Relaxed structures from a DFT study of these cases:
- the reaction pyridine → C5H5N(H)* (in which the surface's O-H bond parts, with what it took from the surface in brackets) on amorphous TiO2 with 4.1 OH per nm²
- pyridine adsorbed on amorphous TiO2 with 4.1 OH per nm²

They can include metastable forms and reference structures, such as a clean host or a free molecule. Learned potentials proposed many of the starting structures, and made any amorphous part.

A slab (C5H11NO75Ti36), relaxed in r2SCAN+rVV10 with the first 47 atoms held:
128
Lattice="13 0 0 -6.5 11.2583 0 0 0 30" pbc="T T F"
O 7.145 3.862 6
O -3.152 5.491 6.403
O 4.19 3.112 6.476
O 3.922 0.177 6.751
Ti 8.773 4.061 6.781
O -2.293 8.465 6.923
O 9.6 2.466 7.042
Ti 5.65 3.967 7.07
Ti -2.344 6.75 7.476
Ti 3.905 1.723 7.724
O 5.365 5.664 7.66
Ti -2.189 10.043 7.885
O -0.652 6.258 7.987
Ti 9.406 1.253 8.396
O 8.118 4.448 8.43
O 4.618 8.38 8.356
O 4.009 11.092 8.418
O 5.609 2.754 8.466
O 7.615 0.843 8.588
O 2.293 1.978 8.579
O -0.467 9.516 8.633
O -3.709 9.711 8.83
Ti 5.281 6.845 9.042
O 4.681 0.531 9.054
O -3.212 6.684 9.059
O 7.301 7.459 9.077
O 1.489 4.777 9.332
O 6.505 10.214 9.358
Ti 4.756 9.804 9.48
Ti 6.247 1.338 9.596
Ti 8.244 5.801 9.605
Ti 0.102 5.889 9.558
Ti -5.104 9.102 9.731
O 9.808 2.031 9.946
O 3.756 6.204 9.909
Ti 1.299 1.832 10.098
Ti 0.307 9.35 10.187
O 2.165 9.78 10.227
O -0.526 1.768 10.281
O 6.402 5.481 10.282
O 0.693 7.411 10.531
Ti 2.87 4.807 10.566
O -1.097 5.112 10.661
O 4.293 3.589 10.766
O 5.373 8.192 10.752
O -0.17 11.157 10.923
O 1.778 0.325 10.963
O 6.776 2.567 11.082
Ti 10.987 1.427 11.197
O 8.899 5.03 11.151
O 1.805 3.082 11.343
O -1.387 8.98 11.264
O 4.395 10.724 11.276
Ti 5.808 4.256 11.442
O -4.401 8.761 11.429
Ti -2.457 4.953 11.834
Ti 2.671 10.115 11.949
O 8.781 0.711 12.149
O 1.963 5.513 12.102
O 10.698 3.059 12.151
Ti 1.497 7.298 12.297
Ti -2.835 8.578 12.318
O 4.686 5.588 12.37
Ti 5.067 7.504 12.356
O 3.125 8.125 12.371
O 0.944 9.333 12.413
O -2.471 6.763 12.516
Ti 2.161 0.097 12.729
Ti 7.447 1.798 12.671
Ti -0.742 10.358 12.67
O -2.701 10.599 12.743
O 6.789 7.002 12.99
O 11.917 1.199 13.087
Ti 1.872 3.407 13.211
O 6.326 3.897 13.323
O 5.442 9.002 13.445
O 6.281 0.697 13.496
O 2.178 1.662 13.587
O -5.596 10.367 13.61
O -2.23 4.757 13.799
O 0.462 6.883 13.828
Ti -1.46 3.018 13.882
H 0.235 5.944 13.936
O -1.142 9.088 13.942
Ti 5.412 10.819 13.908
O 0.262 3.687 13.951
O -3.81 8.199 14.034
Ti 7.31 8.395 13.987
O 3.478 10.52 14.026
O 8.353 2.559 14.14
O 3.241 4.06 14.236
Ti 4.791 4.944 14.191
Ti -3.003 6.444 14.407
O 4.418 6.685 14.693
H 7.097 0.357 15.018
O 8.452 5.606 14.985
Ti 7.469 4.122 15.056
O 1.376 8.928 15.302
O 10.784 2.41 15.378
Ti -0.377 8.218 15.422
H 2.218 6.388 15.62
O -1.811 6.934 15.571
Ti 2.697 10.054 15.626
O 7.824 0.334 15.672
O 5.848 4.586 15.704
O 6.734 8.202 15.693
O 5.778 11.107 15.665
Ti 9.063 1.862 15.805
H 6.305 10.419 16.099
Ti 5.048 7.599 16.152
O 8.195 3.202 16.549
C 1.689 6.047 16.501
O 3.928 8.961 16.462
O 9.835 0.348 16.831
H 10.808 0.326 16.841
N 0.54 6.673 16.775
O -0.885 9.282 16.795
H 3.105 4.529 17.014
H -0.419 10.084 17.051
C 2.178 5.016 17.286
H 5.517 5.676 17.444
O 5.108 6.539 17.61
C -0.155 6.304 17.861
H -1.08 6.838 18.035
C 1.458 4.631 18.406
C 0.275 5.295 18.702
H 1.813 3.828 19.039
H -0.319 5.031 19.568

A slab (C5H11NO75Ti36), relaxed in r2SCAN+rVV10 with the first 47 atoms held:
128
Lattice="13 0 0 -6.5 11.2583 0 0 0 30" pbc="T T F"
O 7.145 3.862 6
O -3.152 5.491 6.403
O 4.19 3.112 6.476
O 3.922 0.177 6.751
Ti 8.773 4.061 6.781
O -2.293 8.465 6.923
O 9.6 2.466 7.042
Ti 5.65 3.967 7.07
Ti -2.344 6.75 7.476
Ti 3.905 1.723 7.724
O 5.365 5.664 7.66
Ti -2.189 10.043 7.885
O -0.652 6.258 7.987
Ti 9.406 1.253 8.396
O 8.118 4.448 8.43
O 4.618 8.38 8.356
O 4.009 11.092 8.418
O 5.609 2.754 8.466
O 7.615 0.843 8.588
O 2.293 1.978 8.579
O -0.467 9.516 8.633
O -3.709 9.711 8.83
Ti 5.281 6.845 9.042
O 4.681 0.531 9.054
O -3.212 6.684 9.059
O 7.301 7.459 9.077
O 1.489 4.777 9.332
O 6.505 10.214 9.358
Ti 4.756 9.804 9.48
Ti 6.247 1.338 9.596
Ti 8.244 5.801 9.605
Ti 0.102 5.889 9.558
Ti -5.104 9.102 9.731
O 9.808 2.031 9.946
O 3.756 6.204 9.909
Ti 1.299 1.832 10.098
Ti 0.307 9.35 10.187
O 2.165 9.78 10.227
O -0.526 1.768 10.281
O 6.402 5.481 10.282
O 0.693 7.411 10.531
Ti 2.87 4.807 10.566
O -1.097 5.112 10.661
O 4.293 3.589 10.766
O 5.373 8.192 10.752
O -0.17 11.157 10.923
O 1.778 0.325 10.963
O 6.779 2.574 11.084
Ti 10.985 1.423 11.193
O 8.9 5.036 11.153
O 1.812 3.08 11.339
O -1.368 8.974 11.303
O 4.399 10.724 11.272
Ti 5.805 4.259 11.448
O -4.42 8.747 11.429
Ti -2.454 4.955 11.834
Ti 2.672 10.117 11.949
O 10.688 3.061 12.145
O 1.964 5.511 12.102
O 8.79 0.71 12.155
Ti 1.508 7.299 12.293
Ti -2.857 8.578 12.299
O 4.681 5.594 12.374
Ti 5.07 7.505 12.357
O 3.136 8.126 12.364
O 0.959 9.329 12.424
O -2.469 6.769 12.509
Ti 2.176 0.099 12.729
Ti 7.452 1.804 12.669
Ti -0.73 10.346 12.709
O -2.7 10.564 12.763
O 6.798 6.999 12.99
O 11.914 1.197 13.081
Ti 1.886 3.405 13.207
O 6.312 3.907 13.332
O 5.463 9.005 13.439
O 6.274 0.719 13.484
O 2.211 1.661 13.585
O -5.582 10.375 13.606
O -2.201 4.768 13.798
O 0.458 6.891 13.816
Ti -1.461 3.012 13.865
O 0.266 3.66 13.93
H 0.293 5.941 13.932
Ti 5.425 10.821 13.904
O -3.785 8.218 14.028
Ti 7.323 8.396 13.976
O 3.5 10.505 14.025
O 8.37 2.594 14.121
O -1.047 9.166 14.06
O 3.229 4.072 14.249
Ti 4.773 4.966 14.205
Ti -2.985 6.456 14.398
O 4.41 6.715 14.686
H 7.096 0.357 15.031
Ti 7.467 4.149 15.042
O 8.47 5.621 14.972
O 10.801 2.441 15.384
O 1.433 8.906 15.404
Ti -0.298 8.177 15.472
O 7.876 0.352 15.618
O -1.796 6.943 15.565
Ti 2.732 10.081 15.642
O 5.857 4.638 15.702
O 6.758 8.208 15.683
O 5.801 11.132 15.657
Ti 9.066 1.89 15.79
H -0.627 5.068 15.965
Ti 5.064 7.615 16.139
H 6.291 10.422 16.1
O 8.184 3.22 16.532
O 3.994 9.011 16.48
C 0.209 5.236 16.628
N 0.642 6.501 16.709
O 9.855 0.386 16.828
H 10.828 0.37 16.838
O -0.8 9.097 16.951
H 0.385 3.196 17.225
C 0.768 4.2 17.355
H 5.486 5.689 17.428
H -1.645 8.906 17.37
O 5.142 6.577 17.615
C 1.642 6.772 17.56
H 1.972 7.801 17.603
C 1.801 4.486 18.234
C 2.236 5.799 18.347
H 2.261 3.702 18.823
H 3.043 6.077 19.01

A slab (C5H11NO75Ti36), relaxed in r2SCAN+rVV10 with the first 47 atoms held:
128
Lattice="13 0 0 -6.5 11.2583 0 0 0 30" pbc="T T F"
O 7.145 3.862 6
O -3.152 5.491 6.403
O 4.19 3.112 6.476
O 3.922 0.177 6.751
Ti 8.773 4.061 6.781
O -2.293 8.465 6.923
O 9.6 2.466 7.042
Ti 5.65 3.967 7.07
Ti -2.344 6.75 7.476
Ti 3.905 1.723 7.724
O 5.365 5.664 7.66
Ti -2.189 10.043 7.885
O -0.652 6.258 7.987
Ti 9.406 1.253 8.396
O 8.118 4.448 8.43
O 4.618 8.38 8.356
O 4.009 11.092 8.418
O 5.609 2.754 8.466
O 7.615 0.843 8.588
O 2.293 1.978 8.579
O -0.467 9.516 8.633
O -3.709 9.711 8.83
Ti 5.281 6.845 9.042
O 4.681 0.531 9.054
O -3.212 6.684 9.059
O 7.301 7.459 9.077
O 1.489 4.777 9.332
O 6.505 10.214 9.358
Ti 4.756 9.804 9.48
Ti 6.247 1.338 9.596
Ti 8.244 5.801 9.605
Ti 0.102 5.889 9.558
Ti -5.104 9.102 9.731
O 9.808 2.031 9.946
O 3.756 6.204 9.909
Ti 1.299 1.832 10.098
Ti 0.307 9.35 10.187
O 2.165 9.78 10.227
O -0.526 1.768 10.281
O 6.402 5.481 10.282
O 0.693 7.411 10.531
Ti 2.87 4.807 10.566
O -1.097 5.112 10.661
O 4.293 3.589 10.766
O 5.373 8.192 10.752
O -0.17 11.157 10.923
O 1.778 0.325 10.963
O 6.781 2.568 11.076
Ti 10.988 1.425 11.197
O 8.905 5.037 11.154
O -1.398 8.986 11.242
O 1.804 3.084 11.339
O 4.386 10.727 11.275
Ti 5.809 4.257 11.443
O -4.388 8.767 11.437
Ti -2.451 4.955 11.841
Ti 2.663 10.117 11.96
O 1.964 5.509 12.103
O 8.769 0.719 12.16
O 10.709 3.058 12.151
Ti 1.5 7.292 12.304
Ti -2.815 8.58 12.329
O 4.689 5.587 12.366
Ti 5.065 7.505 12.36
O 3.124 8.133 12.366
O 0.93 9.359 12.423
O -2.45 6.763 12.534
Ti -0.756 10.43 12.615
Ti 2.146 0.091 12.728
Ti 7.459 1.837 12.68
O -2.699 10.634 12.714
O 6.792 6.994 13.002
O 11.908 1.181 13.099
Ti 1.874 3.411 13.208
O 6.342 3.897 13.319
O 5.453 8.998 13.44
O 6.259 0.737 13.476
O 2.173 1.661 13.569
O -5.586 10.355 13.638
O -2.214 4.749 13.801
O 0.492 6.906 13.836
Ti -1.459 3.004 13.888
O -1.208 9.103 13.87
Ti 5.386 10.801 13.922
O 0.266 3.657 13.97
H 0.25 5.977 13.977
Ti 7.325 8.379 14
O 3.459 10.482 14.031
O 8.387 2.594 14.128
O -3.787 8.181 14.071
O 3.255 4.04 14.226
Ti 4.787 4.957 14.191
Ti -2.923 6.444 14.445
O 4.391 6.697 14.663
H 7.072 0.366 14.999
O 8.53 5.605 15.022
Ti 7.499 4.151 15.05
O 10.789 2.395 15.389
Ti -0.472 8.366 15.352
O 1.364 8.859 15.42
O 7.836 0.339 15.607
O -1.645 6.865 15.57
Ti 2.664 10.027 15.649
O 5.884 4.656 15.686
O 6.717 8.181 15.696
O 5.761 11.077 15.683
Ti 9.059 1.856 15.8
Ti 5.018 7.579 16.144
H 6.165 10.31 16.121
H -4.084 10.611 16.225
H 0.975 1.376 16.465
O 8.16 3.183 16.54
O 3.953 8.979 16.458
C 2.824 0.302 16.56
O -1.044 9.409 16.614
C 2.03 1.428 16.704
H -1.59 10.31 16.72
N 4.134 0.312 16.819
O 9.797 0.337 16.841
H 10.768 0.308 16.882
C 2.623 2.604 17.14
C 4.708 1.446 17.231
H 2.034 3.505 17.262
H 5.775 1.401 17.423
C 3.985 2.614 17.411
H 5.503 5.684 17.441
O 5.041 6.521 17.604
H 4.484 3.512 17.749

A slab (C5H11NO75Ti36), relaxed in r2SCAN+rVV10 with the first 47 atoms held:
128
Lattice="13 0 0 -6.5 11.2583 0 0 0 30" pbc="T T F"
O 7.145 3.862 6
O -3.152 5.491 6.403
O 4.19 3.112 6.476
O 3.922 0.177 6.751
Ti 8.773 4.061 6.781
O -2.293 8.465 6.923
O 9.6 2.466 7.042
Ti 5.65 3.967 7.07
Ti -2.344 6.75 7.476
Ti 3.905 1.723 7.724
O 5.365 5.664 7.66
Ti -2.189 10.043 7.885
O -0.652 6.258 7.987
Ti 9.406 1.253 8.396
O 8.118 4.448 8.43
O 4.618 8.38 8.356
O 4.009 11.092 8.418
O 5.609 2.754 8.466
O 7.615 0.843 8.588
O 2.293 1.978 8.579
O -0.467 9.516 8.633
O -3.709 9.711 8.83
Ti 5.281 6.845 9.042
O 4.681 0.531 9.054
O -3.212 6.684 9.059
O 7.301 7.459 9.077
O 1.489 4.777 9.332
O 6.505 10.214 9.358
Ti 4.756 9.804 9.48
Ti 6.247 1.338 9.596
Ti 8.244 5.801 9.605
Ti 0.102 5.889 9.558
Ti -5.104 9.102 9.731
O 9.808 2.031 9.946
O 3.756 6.204 9.909
Ti 1.299 1.832 10.098
Ti 0.307 9.35 10.187
O 2.165 9.78 10.227
O -0.526 1.768 10.281
O 6.402 5.481 10.282
O 0.693 7.411 10.531
Ti 2.87 4.807 10.566
O -1.097 5.112 10.661
O 4.293 3.589 10.766
O 5.373 8.192 10.752
O -0.17 11.157 10.923
O 1.778 0.325 10.963
O 6.777 2.567 11.084
O 8.896 5.026 11.15
Ti 10.987 1.427 11.197
O 1.806 3.082 11.342
O -1.386 8.983 11.266
O 4.393 10.725 11.276
Ti 5.809 4.255 11.442
O -4.401 8.766 11.431
Ti -2.459 4.953 11.831
Ti 2.67 10.118 11.951
O 10.699 3.06 12.148
O 1.964 5.512 12.102
O 8.779 0.711 12.157
Ti 1.497 7.297 12.294
Ti -2.834 8.582 12.319
O 4.688 5.589 12.37
Ti 5.067 7.505 12.356
O 3.125 8.124 12.372
O 0.944 9.334 12.418
O -2.479 6.765 12.508
Ti 2.163 0.1 12.728
Ti 7.448 1.807 12.679
Ti -0.74 10.366 12.67
O -2.699 10.603 12.747
O 6.792 7.004 12.989
O 11.916 1.199 13.088
Ti 1.873 3.409 13.21
O 6.325 3.895 13.323
O 5.447 9.005 13.44
O 6.272 0.707 13.491
O 2.177 1.665 13.589
O -5.593 10.371 13.609
O -2.232 4.758 13.793
O 0.452 6.878 13.819
Ti -1.457 3.021 13.879
O 0.263 3.695 13.948
H 0.235 5.937 13.932
O -1.142 9.087 13.945
Ti 5.41 10.821 13.909
O -3.806 8.209 14.037
Ti 7.314 8.399 13.98
O 3.482 10.509 14.034
O 8.363 2.578 14.137
O 3.242 4.063 14.234
Ti 4.792 4.946 14.191
Ti -3.004 6.444 14.401
O 4.425 6.69 14.693
O 8.448 5.616 14.992
H 7.081 0.354 15.058
Ti 7.471 4.129 15.059
O 1.378 8.924 15.334
O 10.795 2.419 15.378
Ti -0.359 8.221 15.411
O 7.859 0.349 15.645
H 2.247 6.43 15.631
O -1.82 6.935 15.56
Ti 2.699 10.065 15.641
O 5.846 4.589 15.704
O 6.742 8.218 15.691
O 5.786 11.109 15.664
Ti 9.071 1.873 15.805
Ti 5.056 7.609 16.149
H 6.288 10.399 16.094
O 8.197 3.211 16.548
C 1.709 6.054 16.492
O 3.94 8.971 16.465
H 10.826 0.339 16.828
O 9.853 0.361 16.829
N 0.537 6.642 16.754
O -0.936 9.249 16.79
H 3.155 4.563 17.001
H -1.875 9.337 16.981
C 2.209 5.017 17.263
H 5.533 5.684 17.436
O 5.13 6.551 17.607
C -0.171 6.224 17.812
H -1.117 6.722 17.976
C 1.476 4.586 18.357
C 0.267 5.207 18.639
H 1.841 3.778 18.979
H -0.339 4.906 19.484

A slab (C5H11NO75Ti36), relaxed in r2SCAN+rVV10 with the first 47 atoms held:
128
Lattice="13 0 0 -6.5 11.2583 0 0 0 30" pbc="T T F"
O 7.145 3.862 6
O -3.152 5.491 6.403
O 4.19 3.112 6.476
O 3.922 0.177 6.751
Ti 8.773 4.061 6.781
O -2.293 8.465 6.923
O 9.6 2.466 7.042
Ti 5.65 3.967 7.07
Ti -2.344 6.75 7.476
Ti 3.905 1.723 7.724
O 5.365 5.664 7.66
Ti -2.189 10.043 7.885
O -0.652 6.258 7.987
Ti 9.406 1.253 8.396
O 8.118 4.448 8.43
O 4.618 8.38 8.356
O 4.009 11.092 8.418
O 5.609 2.754 8.466
O 7.615 0.843 8.588
O 2.293 1.978 8.579
O -0.467 9.516 8.633
O -3.709 9.711 8.83
Ti 5.281 6.845 9.042
O 4.681 0.531 9.054
O -3.212 6.684 9.059
O 7.301 7.459 9.077
O 1.489 4.777 9.332
O 6.505 10.214 9.358
Ti 4.756 9.804 9.48
Ti 6.247 1.338 9.596
Ti 8.244 5.801 9.605
Ti 0.102 5.889 9.558
Ti -5.104 9.102 9.731
O 9.808 2.031 9.946
O 3.756 6.204 9.909
Ti 1.299 1.832 10.098
Ti 0.307 9.35 10.187
O 2.165 9.78 10.227
O -0.526 1.768 10.281
O 6.402 5.481 10.282
O 0.693 7.411 10.531
Ti 2.87 4.807 10.566
O -1.097 5.112 10.661
O 4.293 3.589 10.766
O 5.373 8.192 10.752
O -0.17 11.157 10.923
O 1.778 0.325 10.963
O 6.781 2.572 11.066
Ti 10.991 1.429 11.206
O 8.891 5.047 11.158
O 1.804 3.081 11.343
O -1.374 8.983 11.31
O 4.386 10.725 11.273
Ti 5.811 4.259 11.443
O -4.397 8.743 11.43
Ti -2.459 4.952 11.83
Ti 2.674 10.14 11.968
O 10.674 3.068 12.14
O 1.957 5.509 12.108
O 8.763 0.725 12.152
Ti 1.515 7.3 12.292
Ti -2.855 8.577 12.332
O 4.694 5.576 12.378
Ti 5.094 7.499 12.369
O 3.126 8.111 12.355
O 0.934 9.348 12.437
O -2.446 6.771 12.527
Ti -0.739 10.416 12.632
Ti 2.156 0.096 12.724
Ti 7.454 1.855 12.677
O -2.699 10.599 12.747
O 6.83 6.971 12.959
O 11.905 1.232 13.077
Ti 1.871 3.412 13.207
O 6.362 3.88 13.312
O 6.255 0.759 13.464
O 5.463 8.921 13.521
O 2.17 1.659 13.594
O -5.564 10.336 13.598
O -2.204 4.757 13.773
Ti -1.451 2.988 13.869
H 0.202 5.965 13.943
O 0.482 6.892 13.861
Ti 5.423 10.811 13.941
O 0.271 3.67 13.978
Ti 7.319 8.35 13.993
O 3.444 10.451 13.985
O 8.4 2.585 14.136
O -3.755 8.192 14.071
O -1.126 9.234 14.056
O 3.249 4.034 14.234
Ti 4.794 4.936 14.2
Ti -2.929 6.42 14.423
O 4.42 6.655 14.699
H 7.123 0.358 14.969
O 8.525 5.588 15.015
Ti 7.506 4.122 15.058
Ti -0.341 8.237 15.311
O 10.795 2.466 15.4
O 1.403 8.846 15.398
O -1.636 6.827 15.54
O 7.861 0.329 15.606
Ti 2.72 10.034 15.617
O 5.736 11.12 15.568
O 5.867 4.553 15.698
O 6.818 8.052 15.693
Ti 9.088 1.855 15.8
H -3.86 9.997 16.02
H 0.675 0.094 16.107
Ti 5.076 7.606 16.13
C -3.748 11.043 16.278
N 1.627 0.507 16.368
O 3.972 8.977 16.439
H -1.628 11.036 16.439
C 3.978 0.385 16.493
O 8.176 3.169 16.551
H 10.855 0.277 16.722
C 1.639 1.815 16.657
H 0.672 2.301 16.672
O 9.879 0.336 16.785
C 4.017 1.741 16.797
C 2.833 2.464 16.887
O -0.836 8.959 16.932
H 4.967 2.238 16.955
H 2.835 3.522 17.109
H 5.49 5.676 17.411
H -1.521 8.51 17.436
O 5.065 6.532 17.578
